Relaxed surfaces of Bi2P4O13 (C2/c)

Miller indices refer to the conventional cell with roughly a = 12.0 Å, b = 6.9 Å, c = 13.3 Å, beta = 106.5°. A slab's termination, or an adsorbate's site, needn't be the most stable one. Unless it was free, the lattice is the bulk crystal's, which may come from another functional.

A (110) slab (8 Bi, 52 O and 16 P atoms), relaxed in r2SCAN:
76
Lattice="6.9379 0 0 -3.2541 12.8867 0 0 0 25.5145" pbc="T T F"
O 5.233 6.074 7.17
O 3.472 12.379 7.192
O 2.798 1.666 8.005
O 5.01 3.669 8.05
O 1.686 6.399 8.136
Bi 3.656 7.73 8.143
Bi 5.276 1.403 8.15
O 3.078 10.034 8.198
P 5.247 5.129 8.334
O 1.781 3.928 8.385
P 3.402 11.488 8.388
P 1.799 2.387 8.828
O 0.377 1.918 8.88
P 1.268 5.294 9.043
O -0.289 5.175 9.141
O -1.414 8.365 9.128
O -2.084 11.517 9.147
O 4.253 5.743 9.369
O 2.424 12.222 9.373
O 4.721 1.648 10.268
O 2.978 8.018 10.266
O 0.617 8.863 10.327
O 2.266 2.425 10.355
O 1.702 5.335 10.486
P -0.936 8.59 10.533
O -0.082 11.945 10.473
P -1.515 11.507 10.613
P 3.652 2.328 11.143
O -1.52 9.965 11.076
P 1.964 8.726 11.167
O 4.067 3.722 11.526
Bi 3.503 5.833 11.646
O -1.176 7.544 11.571
O 2.378 10.12 11.552
O -2.403 12.242 11.57
Bi 1.843 12.263 11.587
O 3.414 1.401 12.311
O 1.755 7.786 12.34
O 1.929 5.1 13.175
O 0.27 11.485 13.203
Bi 1.841 0.624 13.928
O 6.087 0.645 13.944
O 4.86 5.342 13.943
Bi 0.181 7.053 13.868
O 1.306 2.766 13.962
O -0.383 9.165 13.988
P 1.72 4.161 14.347
O 5.204 2.922 14.438
P 0.032 10.559 14.372
P 5.199 1.379 14.901
O 3.766 0.941 15.041
P 4.619 4.297 14.981
O 1.981 7.552 15.028
O 3.067 4.024 15.188
O 0.706 4.869 15.249
O 1.418 10.461 15.16
O -1.037 11.239 15.246
O 1.26 0.665 16.141
O -0.569 7.144 16.146
O 5.768 1.369 16.367
O 5.097 4.522 16.387
O 3.973 7.712 16.374
P 2.416 7.593 16.471
O 3.307 10.969 16.634
P 1.885 10.499 16.687
P 0.281 1.399 17.126
O 1.902 8.959 17.13
P -1.563 7.758 17.18
O 0.606 2.852 17.317
Bi 0.028 5.157 17.371
O 1.997 6.488 17.378
Bi -1.592 11.484 17.364
O -1.326 9.218 17.464
O 0.886 11.221 17.509
O 0.211 0.507 18.322
O -1.549 6.813 18.345

A (001) slab (4 Bi, 26 O and 8 P atoms), relaxed in r2SCAN:
38
Lattice="6.9062 0 0 -3.4531 6.0176 0 0 0 25.6892" pbc="T T F"
O 5.659 1.763 7.361
Bi -0.039 3.988 7.387
O 2.279 4.333 7.556
O 3.664 0.142 7.703
O -2.134 4.527 7.844
P 4.53 1.275 8.194
P 3.462 4.029 8.432
O 3.493 2.416 8.514
O 0.191 3.4 9.387
O 5.111 0.911 9.644
O 3.288 4.476 9.879
P 0.052 3.859 10.832
O 0.016 5.45 10.802
P 4.466 0.646 11.074
O 3.527 1.752 11.457
O -1.229 3.414 11.485
O 1.213 3.363 11.672
O 5.564 0.253 12.006
Bi 3.426 3.913 11.98
Bi 0.027 2.105 13.709
O -2.111 5.765 13.684
O 2.24 2.655 14.018
O 4.682 2.604 14.204
O -0.074 4.266 14.232
P -1.013 5.372 14.615
O 3.437 0.567 14.888
P 3.401 2.159 14.857
O 0.165 1.542 15.81
O -1.658 5.106 16.045
O 3.262 2.617 16.302
O -0.04 3.602 17.175
P -0.009 1.989 17.257
P -1.077 4.743 17.496
O 5.588 1.491 17.845
O -0.211 5.876 17.986
O 1.174 1.685 18.133
Bi 3.492 2.03 18.302
O -2.206 4.254 18.328
